Relaxed point defects in LiGe3P3 (Pbam)

Each is one defect in a periodic cell, named by the atoms that it adds and removes. Nearby atoms may have rearranged, and its site needn't be the most stable one. Unless it was free, the lattice is the bulk crystal's, which may come from another functional.

One interstitial Ge atom (Ge37Li12P36, charge +4), loosely relaxed in r2SCAN:
85
Lattice="-9.9828 0 0 0 0 -10.8536 0 -15.9494 0" pbc="T T T"
Ge -9.088 -14.198 -10.797
P -7.737 -15.142 -9.099
Ge -0.979 -14.489 -9.142
Ge -6.079 -13.541 -9.086
P -2.229 -12.407 -9.1
P -6.971 -11.373 -9.083
Ge -1.185 -10.248 -9.099
P -3.009 -8.846 -9.09
P -6.928 -7.082 -9.058
Ge -8.723 -5.615 -9.057
P -7.851 -3.44 -9.054
P -2.843 -4.39 -9.05
Ge -3.805 -2.275 -9.029
P -1.797 -0.892 -9.046
Ge -9.095 -14.214 -7.406
Ge -8.442 -11.796 -7.299
P -9.776 -9.889 -7.281
Ge -4.418 -9.563 -7.263
Ge -5.512 -6.336 -7.257
P -0.161 -6.006 -7.255
P -4.775 -14.001 -7.235
Ge -3.582 -11.969 -7.185
Li -7.111 -8.965 -7.235
Li -2.802 -6.842 -7.245
Ge -1.389 -4.004 -7.218
Ge -6.381 -3.936 -7.248
P -5.172 -1.886 -7.207
Li -7.794 -1.222 -7.169
Ge -0.468 -1.64 -7.132
Li -2.43 -14.813 -6.593
Ge -6.251 -13.639 -5.461
P -2.038 -12.485 -5.465
Ge -1.207 -10.282 -5.458
P -3.005 -8.832 -5.465
P -6.91 -7.085 -5.451
P -8.107 -15.097 -5.444
P -7.048 -11.439 -5.446
Ge -8.722 -5.639 -5.441
P -2.877 -4.507 -5.45
P -7.844 -3.465 -5.435
Ge -3.747 -2.343 -5.415
P -1.92 -0.908 -5.378
Ge -9.532 -14.214 -3.679
P -4.821 -14.054 -3.66
Ge -3.527 -12.03 -3.65
Ge -8.563 -11.869 -3.672
P -9.758 -9.851 -3.673
Ge -4.401 -9.609 -3.665
Li -2.815 -6.856 -3.672
Li -7.093 -9.002 -3.636
Ge -5.51 -6.344 -3.629
P -0.152 -6.059 -3.636
Ge -1.411 -4.075 -3.63
Ge -6.382 -3.957 -3.623
P -5.164 -1.933 -3.617
Ge -0.504 -1.71 -3.622
Li -7.846 -1.305 -3.645
Li -2.182 -14.902 -3.455
P -8.124 -15.094 -1.897
Ge -6.278 -13.624 -1.888
P -2.01 -12.498 -1.865
P -7.06 -11.431 -1.885
Ge -1.209 -10.29 -1.892
P -2.995 -8.821 -1.871
P -6.915 -7.088 -1.824
Ge -8.73 -5.643 -1.821
P -2.857 -4.541 -1.81
P -7.85 -3.469 -1.823
Ge -3.728 -2.392 -1.844
P -1.906 -0.928 -1.846
Ge -3.553 -11.966 -0.176
Li -3.317 -15.865 -0.137
P -4.81 -13.934 -0.107
P -9.779 -9.879 -0.061
Ge -4.408 -9.559 -0.083
Li -2.803 -6.843 -0.082
Ge -0.464 -1.662 -0.082
Li -7.796 -1.234 -0.125
Ge -8.442 -11.783 -0.027
Li -7.092 -8.957 -0.031
Ge -5.513 -6.348 -0.002
P -0.162 -6.018 -0.003
Ge -6.397 -3.952 -0.002
Ge -1.386 -4.015 -0.026
P -5.153 -1.916 -0.042

One interstitial Ge atom (Ge37Li12P36, charge -2), loosely relaxed in r2SCAN:
85
Lattice="-9.9828 0 0 0 0 -10.8536 0 -15.9494 0" pbc="T T T"
Ge -4.41 -9.473 -10.851
Ge -9.4 -14.309 -10.847
Ge -4.967 -13.727 -10.834
Ge -8.608 -11.882 -10.84
Ge -3.51 -11.823 -10.841
P -9.812 -9.846 -10.836
Li -1.786 -14.628 -9.975
P -7.041 -7.174 -9.074
Ge -8.796 -5.667 -9.081
P -2.947 -4.439 -9.127
P -7.905 -3.512 -9.118
Ge -3.725 -2.206 -9.15
P -8.071 -15.07 -8.977
P -2.118 -12.323 -8.996
P -7.18 -11.401 -8.991
Ge -1.251 -10.156 -9.011
P -3.052 -8.695 -9.015
P -1.797 -0.915 -8.985
Ge -6.318 -13.576 -8.91
Ge -5.611 -6.383 -7.302
P -0.256 -6.093 -7.271
Ge -1.478 -4.078 -7.281
Ge -6.447 -3.98 -7.323
P -5.2 -1.958 -7.328
Ge -9.505 -14.306 -7.199
P -4.831 -13.925 -7.162
Ge -8.674 -11.866 -7.213
Ge -3.61 -11.9 -7.212
P -9.824 -9.805 -7.194
Ge -4.485 -9.503 -7.249
Li -7.177 -9.087 -7.243
Li -2.93 -6.764 -7.207
Ge -0.509 -1.747 -7.18
Li -7.856 -1.143 -7.214
Li -2.165 -14.834 -6.896
P -6.989 -7.129 -5.473
Ge -8.8 -5.672 -5.476
P -2.976 -4.561 -5.497
P -7.872 -3.502 -5.482
Ge -3.796 -2.364 -5.502
P -8.069 -15.03 -5.403
Ge -6.272 -13.531 -5.387
P -2.138 -12.375 -5.411
P -7.198 -11.387 -5.413
Ge -1.311 -10.182 -5.424
P -3.118 -8.745 -5.418
P -1.95 -0.959 -5.428
Ge -0.453 -1.842 -3.763
P -9.842 -9.79 -3.651
Li -7.168 -9.113 -3.654
P -0.235 -6.13 -3.683
Ge -1.475 -4.134 -3.7
P -5.18 -1.982 -3.661
Li -7.831 -1.135 -3.657
Ge -9.575 -14.306 -3.642
P -4.862 -13.915 -3.598
Ge -8.717 -11.861 -3.639
Ge -3.574 -11.923 -3.577
Ge -4.471 -9.527 -3.582
Li -2.943 -6.783 -3.635
Ge -5.625 -6.384 -3.629
Ge -6.455 -3.98 -3.629
Li -2.408 -14.854 -2.868
P -8.103 -15.036 -1.856
Ge -6.365 -13.497 -1.872
P -7.244 -11.355 -1.859
P -7.047 -7.169 -1.859
Ge -8.802 -5.66 -1.857
Ge -3.67 -2.302 -1.888
P -1.694 -1.064 -1.938
P -2.07 -12.355 -1.78
Ge -1.252 -10.167 -1.821
P -3.044 -8.696 -1.819
P -2.918 -4.519 -1.831
P -7.893 -3.512 -1.818
P -3.575 -15.386 -0.551
P -4.826 -1.237 -0.156
Li -7.685 -1.168 -0.052
Li -7.105 -9.099 -0.033
Li -3.034 -6.706 -0.005
Ge -5.706 -6.366 -0.036
P -0.233 -6.074 -0.04
Ge -1.418 -4.044 -0.039
Ge -6.312 -3.875 -0.029
Ge -0.444 -1.7 0

One interstitial Ge atom (Ge37Li12P36, charge -4), loosely relaxed in r2SCAN:
85
Lattice="-9.9828 0 0 0 0 -10.8536 0 -15.9494 0" pbc="T T T"
Ge -3.536 -12.18 -10.761
Ge -8.437 -11.859 -10.835
P -9.747 -9.877 -10.788
Ge -4.41 -9.696 -10.84
Li -2.951 -6.859 -10.708
P -4.402 -14.478 -10.534
P -0.952 -0.501 -9.193
P -7.08 -7.19 -9.094
Ge -8.901 -5.729 -9.106
P -2.97 -4.574 -9.113
P -8.048 -3.55 -9.122
Ge -3.899 -2.091 -9.072
P -7.972 -15.114 -9.036
Ge -6.061 -13.762 -8.976
P -6.889 -11.505 -9.04
Ge -1.231 -10.293 -9.018
P -3.065 -8.852 -9.013
P -1.996 -12.495 -8.939
Ge -3.158 -15.661 -8.786
Li -2.958 -6.743 -7.456
Ge -5.685 -6.377 -7.295
P -0.337 -6.052 -7.275
Ge -6.591 -4.002 -7.292
Ge -1.519 -3.998 -7.347
P -5.434 -1.984 -7.269
Ge -9.342 -14.294 -7.235
Ge -3.522 -12.008 -7.176
Ge -8.444 -11.9 -7.246
P -9.735 -9.883 -7.245
Ge -4.433 -9.627 -7.209
Li -7.1 -9.136 -7.236
Ge -0.44 -1.684 -7.184
Li -7.804 -0.995 -7.052
P -4.777 -13.997 -7.011
Li -1.969 -14.559 -6.741
P -2.04 -0.852 -5.556
P -7.041 -7.174 -5.455
Ge -8.872 -5.712 -5.458
P -2.99 -4.454 -5.531
Ge -3.91 -2.286 -5.53
P -7.985 -14.992 -5.353
P -2.044 -12.388 -5.353
Ge -1.19 -10.206 -5.419
P -3.031 -8.787 -5.432
P -7.984 -3.547 -5.441
Ge -6.208 -13.492 -5.266
P -7.136 -11.352 -5.337
Ge -5.599 -6.42 -3.682
P -0.344 -6.057 -3.656
Ge -6.462 -4.022 -3.683
Ge -1.546 -4.013 -3.69
P -5.298 -1.955 -3.676
Ge -0.671 -1.609 -3.709
Li -2.205 -14.863 -3.587
Ge -9.453 -14.278 -3.587
Ge -8.646 -11.838 -3.579
P -9.807 -9.787 -3.594
Ge -4.37 -9.57 -3.585
Li -7.088 -9.175 -3.585
Li -2.904 -6.843 -3.64
Li -7.901 -1.08 -3.606
P -4.779 -13.916 -3.484
Ge -3.499 -11.962 -3.536
P -7.934 -14.948 -1.855
P -7.126 -11.327 -1.87
P -7.002 -7.153 -1.867
Ge -8.852 -5.704 -1.857
P -3.018 -4.489 -1.879
P -7.939 -3.535 -1.907
Ge -1.199 -10.247 -1.752
Ge -3.902 -2.303 -1.827
P -2.017 -0.903 -1.837
P -2.024 -12.441 -1.745
P -3.016 -8.801 -1.742
Ge -6.083 -13.476 -1.534
Li -1.84 -14.8 -0.299
Ge -0.413 -1.815 -0.257
Li -7.81 -1.041 -0.267
Li -7.07 -9.158 -0.159
P -0.341 -6.091 -0.065
P -5.388 -1.932 -0.063
Ge -9.306 -14.254 -0.013
Ge -5.658 -6.395 -0.016
Ge -1.551 -4.059 -0.047
Ge -6.526 -3.983 -0.048

One interstitial Ge atom (Ge37Li12P36, charge +1, atomic moments summing to 0.5 μB), loosely relaxed in r2SCAN:
85
Lattice="-9.9828 0 0 0 0 -10.8536 0 -15.9494 0" pbc="T T T"
Ge -5.513 -6.37 -10.852
Ge -9.037 -14.169 -10.839
Ge -1.492 -14.207 -10.801
Ge -8.338 -11.787 -10.846
P -9.675 -9.857 -10.848
P -2.045 -12.422 -9.098
P -2.828 -4.56 -9.052
P -7.893 -15.067 -9.001
Ge -6.134 -13.551 -8.988
P -6.966 -11.372 -8.973
Ge -1.12 -10.258 -9.048
P -2.919 -8.791 -9.045
P -6.915 -7.122 -9.044
Ge -8.712 -5.657 -9.047
P -7.853 -3.475 -9.046
Ge -3.711 -2.407 -9.021
P -1.907 -0.918 -9.016
Li -2.085 -14.863 -7.206
Ge -9.377 -14.284 -7.25
P -4.695 -13.985 -7.214
Ge -3.466 -11.968 -7.184
Ge -8.486 -11.891 -7.222
P -9.704 -9.88 -7.224
Ge -4.324 -9.549 -7.224
Li -7.038 -9.088 -7.221
Li -2.791 -6.836 -7.231
Ge -5.504 -6.379 -7.236
P -0.138 -6.073 -7.237
Ge -1.379 -4.067 -7.231
Ge -6.382 -3.973 -7.239
P -5.148 -1.958 -7.246
Ge -0.502 -1.674 -7.209
Li -7.806 -1.168 -7.17
P -7.984 -15.06 -5.434
Ge -6.149 -13.614 -5.423
P -1.979 -12.464 -5.411
P -7.011 -11.435 -5.417
Ge -1.139 -10.276 -5.418
P -2.912 -8.787 -5.435
P -6.906 -7.129 -5.429
Ge -8.706 -5.666 -5.43
P -2.862 -4.526 -5.433
P -7.845 -3.483 -5.432
Ge -3.728 -2.349 -5.435
P -1.921 -0.891 -5.434
Li -2.087 -14.855 -3.67
Ge -4.335 -9.528 -3.651
Li -7.811 -1.169 -3.705
Ge -9.379 -14.284 -3.621
P -4.708 -13.983 -3.627
Ge -3.491 -11.958 -3.647
Ge -8.49 -11.889 -3.618
P -9.704 -9.873 -3.614
Li -7.036 -9.085 -3.633
Li -2.798 -6.831 -3.625
Ge -5.502 -6.376 -3.615
P -0.144 -6.068 -3.626
Ge -1.381 -4.061 -3.633
Ge -6.381 -3.972 -3.62
P -5.149 -1.953 -3.628
Ge -0.508 -1.666 -3.647
Ge -6.153 -13.556 -1.853
P -6.964 -11.372 -1.859
P -7.921 -15.065 -1.847
P -2.025 -12.425 -1.752
Ge -1.128 -10.253 -1.797
P -2.927 -8.78 -1.821
P -6.914 -7.121 -1.817
Ge -8.713 -5.655 -1.816
P -2.831 -4.548 -1.819
P -7.854 -3.473 -1.821
Ge -3.712 -2.392 -1.845
P -1.907 -0.904 -1.84
Li -3.441 -15.898 -0.007
P -4.795 -13.852 0
Ge -3.551 -11.851 -0.015
Ge -4.361 -9.457 -0.009
Li -7.056 -9.006 -0.004
Li -2.798 -6.81 -0.005
P -0.144 -6.052 -0.007
Ge -6.402 -3.972 -0.005
Ge -1.371 -4.041 -0.006
P -5.11 -1.98 -0.005
Ge -0.522 -1.639 0.001
Li -7.804 -1.153 -0.018

One interstitial Ge atom (Ge37Li12P36, charge +3, atomic moments summing to 0.6 μB), loosely relaxed in r2SCAN:
85
Lattice="-9.9828 0 0 0 0 -10.8536 0 -15.9494 0" pbc="T T T"
Ge -9.08 -14.161 -10.801
Ge -1.04 -14.461 -9.194
P -7.725 -15.092 -9.097
Ge -6.047 -13.516 -9.08
P -2.132 -12.28 -9.092
P -6.94 -11.35 -9.073
Ge -1.143 -10.135 -9.086
P -2.989 -8.756 -9.089
P -6.94 -7.102 -9.063
Ge -8.752 -5.657 -9.058
P -2.875 -4.562 -9.051
P -7.903 -3.471 -9.056
Ge -3.831 -2.443 -9.028
P -1.948 -1.007 -9.032
Ge -9.121 -14.19 -7.409
Ge -8.428 -11.787 -7.298
P -9.718 -9.836 -7.264
Ge -4.381 -9.515 -7.262
Ge -5.54 -6.344 -7.251
P -4.716 -13.954 -7.24
Ge -3.527 -11.916 -7.201
Li -7.084 -8.981 -7.244
Li -2.834 -6.814 -7.25
P -0.176 -6.065 -7.247
Ge -1.422 -4.069 -7.232
Ge -6.443 -3.964 -7.241
P -5.202 -1.952 -7.229
Ge -0.539 -1.68 -7.181
Li -7.841 -1.217 -7.213
Li -2.341 -14.817 -6.651
P -8.061 -15.072 -5.465
Ge -6.204 -13.612 -5.467
P -1.999 -12.446 -5.47
Ge -1.164 -10.242 -5.458
P -2.967 -8.794 -5.458
P -7.022 -11.422 -5.447
P -6.93 -7.107 -5.445
Ge -8.749 -5.672 -5.434
P -2.899 -4.542 -5.443
P -7.904 -3.487 -5.436
Ge -3.781 -2.38 -5.426
P -1.955 -0.941 -5.39
Ge -9.475 -14.229 -3.673
P -4.774 -14.012 -3.656
Ge -8.531 -11.864 -3.672
P -9.715 -9.835 -3.671
Ge -4.362 -9.585 -3.662
Li -2.839 -6.836 -3.661
Li -7.873 -1.271 -3.651
Ge -3.475 -11.995 -3.648
Li -7.062 -9.034 -3.647
Ge -5.534 -6.343 -3.634
P -0.184 -6.089 -3.637
Ge -1.427 -4.094 -3.631
Ge -6.432 -3.966 -3.629
P -5.194 -1.956 -3.624
Ge -0.537 -1.715 -3.617
Li -2.151 -14.902 -3.462
P -8.062 -15.064 -1.876
Ge -6.224 -13.589 -1.875
P -1.964 -12.453 -1.855
P -7.026 -11.402 -1.888
Ge -1.164 -10.245 -1.882
P -2.961 -8.784 -1.868
P -6.932 -7.106 -1.833
Ge -8.754 -5.673 -1.831
P -2.886 -4.576 -1.825
P -7.905 -3.486 -1.83
Ge -3.764 -2.426 -1.846
P -1.949 -0.959 -1.83
Li -3.35 -15.891 -0.075
P -4.751 -13.884 -0.091
Ge -3.486 -11.912 -0.147
P -9.725 -9.83 -0.058
Ge -4.371 -9.522 -0.079
Li -2.833 -6.817 -0.063
Li -7.853 -1.225 -0.094
Ge -8.407 -11.763 -0.023
Li -7.069 -8.977 -0.04
Ge -5.538 -6.35 -0.014
P -0.177 -6.069 -0.015
Ge -1.427 -4.076 -0.018
Ge -6.456 -3.972 -0.013
P -5.172 -1.978 -0.025
Ge -0.545 -1.696 -0.023

One interstitial P atom (Ge36Li12P37, charge +1), relaxed in r2SCAN:
85
Lattice="-9.9828 0 0 0 0 -10.8536 0 -15.9494 0" pbc="T T T"
Ge -4.434 -9.525 -10.755
Li -2.894 -6.821 -10.827
Li -7.765 -1.168 -10.791
P -4.845 -13.914 -10.705
Ge -3.547 -11.913 -10.715
P -9.8 -9.843 -10.711
Ge -8.673 -11.899 -10.626
Ge -9.377 -14.354 -10.465
P -1.588 -14.967 -9.611
P -1.587 -1.176 -9.295
Ge -8.734 -5.672 -9.157
P -2.836 -4.502 -9.175
P -7.899 -3.475 -9.164
Ge -3.687 -2.326 -9.201
P -6.938 -7.129 -9.124
Ge -6.205 -13.586 -8.856
P -2.048 -12.26 -8.915
P -7.141 -11.443 -8.884
Ge -1.268 -10.094 -8.897
P -3.086 -8.675 -8.933
P -7.928 -15.144 -8.787
Ge -6.406 -3.941 -7.371
P -5.125 -1.935 -7.388
Ge -5.542 -6.337 -7.325
P -0.157 -6.078 -7.335
Ge -1.379 -4.077 -7.34
Ge -0.404 -1.748 -7.278
Li -7.155 -9.072 -7.243
Li -1.991 -14.613 -7.11
P -4.754 -13.945 -7.08
Ge -8.57 -11.907 -7.052
Ge -3.547 -11.907 -7.119
P -9.792 -9.873 -7.072
Ge -4.457 -9.523 -7.135
Li -2.888 -6.803 -7.144
Ge -9.347 -14.352 -6.998
Li -7.741 -1.142 -6.992
P -2.88 -4.535 -5.567
Ge -3.734 -2.357 -5.571
P -1.934 -0.893 -5.619
P -6.929 -7.11 -5.519
Ge -8.717 -5.645 -5.537
P -7.831 -3.467 -5.526
Ge -6.182 -13.577 -5.253
P -2.141 -12.435 -5.284
Ge -1.251 -10.26 -5.283
P -3.054 -8.806 -5.312
P -7.936 -15.092 -5.205
P -7.094 -11.421 -5.244
Li -2.114 -14.884 -3.87
Ge -1.421 -4.077 -3.754
Ge -0.542 -1.683 -3.812
Li -7.143 -9.071 -3.674
Ge -5.513 -6.384 -3.712
P -0.154 -6.059 -3.736
Ge -6.361 -3.989 -3.734
P -5.14 -1.964 -3.744
Li -2.837 -6.853 -3.589
Li -7.862 -1.229 -3.564
Ge -9.458 -14.32 -3.5
Ge -8.609 -11.915 -3.481
P -9.797 -9.883 -3.491
Ge -4.449 -9.558 -3.495
P -4.842 -13.968 -3.391
Ge -3.589 -11.955 -3.45
P -2.898 -4.594 -1.96
P -1.893 -0.989 -1.971
P -6.919 -7.126 -1.903
Ge -8.715 -5.671 -1.924
P -7.831 -3.495 -1.937
Ge -3.727 -2.408 -1.946
P -2.091 -12.419 -1.671
Ge -1.232 -10.239 -1.678
P -3.03 -8.783 -1.709
P -8.172 -15.097 -1.589
Ge -6.338 -13.59 -1.601
P -7.24 -11.459 -1.606
Li -2.727 -14.874 -0.881
Ge -0.373 -1.902 -0.33
Ge -1.395 -4.173 -0.18
Li -7.125 -9.073 -0.07
Ge -5.545 -6.366 -0.076
P -0.139 -6.151 -0.122
Ge -6.404 -3.963 -0.096
P -5.131 -1.95 -0.133

One interstitial P atom (Ge36Li12P37, charge +3), loosely relaxed in r2SCAN:
85
Lattice="-9.9828 0 0 0 0 -10.8536 0 -15.9494 0" pbc="T T T"
Ge -6.366 -3.989 -10.852
Ge -9.288 -15.224 -10.756
P -0.154 -5.98 -10.848
Ge -1.361 -3.978 -10.838
Ge -0.798 -1.428 -10.82
Ge -8.712 -11.781 -10.683
P -0.255 -13.337 -9.549
P -2.151 -12.203 -9.245
Ge -1.211 -10.039 -9.069
P -3.061 -8.69 -9.05
P -2.827 -4.407 -9.052
P -7.845 -3.477 -9.053
Ge -6.215 -13.625 -9.042
P -7.093 -11.458 -8.996
P -6.946 -7.124 -9.043
Ge -8.723 -5.639 -9.029
Ge -3.779 -2.276 -9.021
P -2.054 -0.724 -8.965
P -7.835 -15.306 -8.881
Ge -9.34 -14.404 -7.177
P -4.783 -14.013 -7.233
Ge -8.539 -11.957 -7.18
Ge -3.554 -12 -7.23
P -9.776 -9.931 -7.218
Ge -4.415 -9.551 -7.25
Li -7.152 -9.077 -7.199
Li -2.838 -6.787 -7.173
Ge -5.545 -6.358 -7.242
P -0.177 -6.008 -7.235
Ge -1.386 -3.979 -7.216
Ge -6.389 -3.947 -7.233
P -5.174 -1.922 -7.206
Ge -0.556 -1.561 -7.213
Li -7.807 -1.247 -7.056
Li -2.143 -14.814 -7.036
Ge -6.19 -13.63 -5.39
P -2.098 -12.485 -5.442
P -7.08 -11.462 -5.362
Ge -1.232 -10.297 -5.424
P -3.025 -8.831 -5.429
P -6.928 -7.101 -5.429
Ge -8.734 -5.647 -5.425
P -2.867 -4.492 -5.43
P -7.86 -3.476 -5.424
Ge -3.75 -2.331 -5.412
P -1.963 -0.852 -5.403
P -7.911 -15.178 -5.331
Li -2.171 -14.771 -3.702
Ge -9.436 -14.396 -3.663
Li -7.145 -9.071 -3.658
Li -2.818 -6.823 -3.671
Li -7.805 -1.261 -3.661
P -4.802 -13.998 -3.563
Ge -8.603 -11.978 -3.613
Ge -3.569 -11.978 -3.615
P -9.776 -9.932 -3.629
Ge -4.43 -9.576 -3.622
Ge -5.531 -6.346 -3.61
P -0.175 -6.021 -3.619
Ge -6.393 -3.95 -3.612
Ge -1.386 -4.002 -3.636
P -5.172 -1.929 -3.615
Ge -0.531 -1.603 -3.628
P -8.023 -15.256 -1.878
P -2.996 -8.759 -1.855
P -2.007 -0.771 -1.88
Ge -6.284 -13.687 -1.771
P -2.078 -12.435 -1.819
Ge -1.22 -10.242 -1.816
P -6.949 -7.116 -1.829
Ge -8.729 -5.639 -1.822
P -2.813 -4.423 -1.785
P -7.853 -3.477 -1.799
Ge -3.763 -2.296 -1.812
P -7.261 -11.57 -1.704
Ge -3.685 -11.892 -0.18
Li -2.376 -14.828 -0.131
Ge -4.432 -9.422 -0.062
Li -2.845 -6.733 -0.055
P -4.813 -13.981 -0.001
P -9.783 -9.71 -0.019
Li -7.12 -9.05 -0.045
Ge -5.549 -6.395 -0.007
P -5.164 -1.939 0
Li -7.689 -1.473 -0.044

One interstitial P atom (Ge36Li12P37, charge -1), relaxed in r2SCAN:
85
Lattice="-9.9828 0 0 0 0 -10.8536 0 -15.9494 0" pbc="T T T"
P -7.162 -15.793 -9.072
P -9.183 -15.158 -9.067
Ge -6.078 -13.787 -9.057
P -1.991 -12.414 -9.051
P -7.113 -11.658 -9.056
Ge -1.161 -10.226 -9.058
P -2.96 -8.762 -9.059
P -6.937 -7.132 -9.071
Ge -8.736 -5.664 -9.075
P -2.894 -4.533 -9.083
P -7.911 -3.47 -9.078
Ge -3.748 -2.347 -9.075
P -1.942 -0.878 -9.072
P -9.722 -9.845 -7.252
Ge -4.344 -9.548 -7.259
Li -2.86 -6.787 -7.275
Ge -5.548 -6.335 -7.268
P -0.185 -6.058 -7.273
Ge -1.428 -4.048 -7.265
Ge -6.435 -3.941 -7.273
Li -2.307 -14.985 -7.151
P -4.674 -13.913 -7.209
Ge -8.589 -11.923 -7.221
Ge -3.447 -11.919 -7.232
Li -7.044 -9.123 -7.22
P -5.148 -1.963 -7.236
Ge -0.541 -1.642 -7.249
Ge -9.763 -14.106 -7
Li -7.807 -1.12 -7.018
P -8.047 -15.007 -5.508
Ge -6.197 -13.578 -5.475
P -7.064 -11.406 -5.465
P -6.94 -7.111 -5.464
Ge -8.746 -5.661 -5.467
P -7.903 -3.473 -5.464
P -2.064 -12.36 -5.368
Ge -1.165 -10.203 -5.425
P -2.968 -8.731 -5.447
P -2.864 -4.562 -5.436
Ge -3.75 -2.405 -5.438
P -1.969 -0.917 -5.431
Li -2.106 -14.791 -3.631
Ge -9.378 -14.275 -3.635
P -4.788 -13.911 -3.638
Ge -8.502 -11.874 -3.632
Ge -3.6 -11.848 -3.635
P -9.709 -9.838 -3.625
Ge -4.395 -9.442 -3.639
Li -7.089 -9.068 -3.646
Li -2.868 -6.766 -3.638
Ge -5.561 -6.337 -3.639
P -0.164 -6.073 -3.648
Ge -1.382 -4.057 -3.648
Ge -6.458 -3.954 -3.644
P -5.186 -1.976 -3.646
Ge -0.535 -1.64 -3.644
Li -7.842 -0.991 -3.638
P -2.09 -12.371 -1.882
P -2.855 -4.561 -1.86
Ge -3.745 -2.406 -1.86
P -1.967 -0.914 -1.862
P -8.028 -15.016 -1.777
Ge -6.179 -13.583 -1.793
P -7.053 -11.414 -1.797
Ge -1.174 -10.218 -1.833
P -2.974 -8.741 -1.819
P -6.945 -7.114 -1.829
Ge -8.751 -5.664 -1.827
P -7.908 -3.475 -1.833
Ge -9.729 -14.127 -0.292
Li -7.763 -1.12 -0.291
Li -2.295 -14.99 -0.129
Li -7.054 -9.114 -0.058
P -5.145 -1.972 -0.065
P -4.667 -13.917 -0.046
Ge -8.579 -11.933 -0.047
Ge -3.456 -11.918 -0.017
P -9.719 -9.863 -0.014
Ge -4.355 -9.547 -0.008
Li -2.866 -6.785 -0.013
Ge -5.553 -6.339 -0.017
P -0.186 -6.064 -0.021
Ge -1.414 -4.041 -0.032
Ge -6.435 -3.945 -0.023
Ge -0.529 -1.628 -0.033

One interstitial P atom (Ge36Li12P37, charge -3), relaxed in r2SCAN:
85
Lattice="-9.9828 0 0 0 0 -10.8536 0 -15.9494 0" pbc="T T T"
P -4.524 -13.903 -10.821
Ge -8.197 -11.678 -10.822
P -9.536 -9.699 -10.846
Li -6.871 -9.069 -10.792
Li -3.076 -6.889 -10.836
Ge -0.738 -1.805 -10.826
Li -2.069 -15.023 -10.703
Li -8.042 -0.906 -10.723
P -0.12 -15.819 -9.224
P -7.814 -14.837 -9.077
Ge -9.01 -5.782 -9.058
P -3.204 -4.827 -9.088
P -8.191 -3.565 -9.057
Ge -5.919 -13.398 -9.001
P -1.78 -12.374 -9.03
P -6.722 -11.146 -8.991
Ge -0.969 -10.166 -9.041
P -2.881 -8.821 -9.043
P -7.1 -7.126 -9.045
Ge -4.068 -2.611 -9.048
P -2.242 -1.119 -9.048
Li -8.092 -0.959 -7.479
Li -1.902 -14.961 -7.416
Ge -9.221 -14.107 -7.254
Li -3.094 -6.863 -7.316
Ge -1.738 -4.244 -7.268
P -5.479 -2.048 -7.253
Ge -0.778 -1.844 -7.265
P -4.492 -13.914 -7.218
Ge -3.221 -11.957 -7.184
Ge -8.239 -11.71 -7.218
P -9.546 -9.712 -7.222
Ge -4.221 -9.639 -7.222
Li -6.891 -9.072 -7.24
Ge -5.759 -6.322 -7.205
P -0.423 -6.228 -7.236
Ge -6.752 -3.999 -7.211
P -7.81 -14.985 -5.453
Ge -5.949 -13.559 -5.418
P -1.728 -12.377 -5.392
P -6.754 -11.342 -5.368
Ge -0.966 -10.159 -5.411
P -2.845 -8.776 -5.428
P -7.129 -7.169 -5.418
Ge -9.005 -5.789 -5.423
P -3.201 -4.628 -5.428
P -8.233 -3.571 -5.424
Ge -4.015 -2.408 -5.445
P -2.148 -0.99 -5.44
Li -3.085 -6.841 -3.652
Li -1.989 -14.935 -3.632
Ge -9.216 -14.204 -3.647
P -4.524 -13.942 -3.602
Ge -3.246 -11.954 -3.611
Ge -8.276 -11.813 -3.607
P -9.518 -9.785 -3.603
Ge -4.219 -9.608 -3.631
Li -6.88 -9.121 -3.591
Ge -5.737 -6.331 -3.621
P -0.451 -6.179 -3.617
Ge -1.709 -4.16 -3.622
Ge -6.736 -3.994 -3.617
P -5.443 -2.011 -3.623
Ge -0.763 -1.771 -3.608
Li -7.983 -1.016 -3.648
P -3.258 -4.651 -1.888
P -7.843 -14.969 -1.808
Ge -5.969 -13.552 -1.788
P -1.743 -12.394 -1.807
P -6.748 -11.321 -1.832
Ge -0.961 -10.176 -1.794
P -2.842 -8.793 -1.819
P -7.098 -7.171 -1.817
Ge -8.994 -5.811 -1.812
P -8.249 -3.579 -1.831
Ge -4.01 -2.418 -1.808
P -2.159 -0.977 -1.808
Ge -1.71 -4.269 -0.059
Ge -9.275 -14.037 -0.036
Ge -3.228 -11.962 -0.019
Ge -4.213 -9.64 -0.029
Ge -5.749 -6.306 -0.007
P -0.414 -6.3 -0.013
Ge -6.753 -3.991 -0.04
P -5.457 -2.05 0
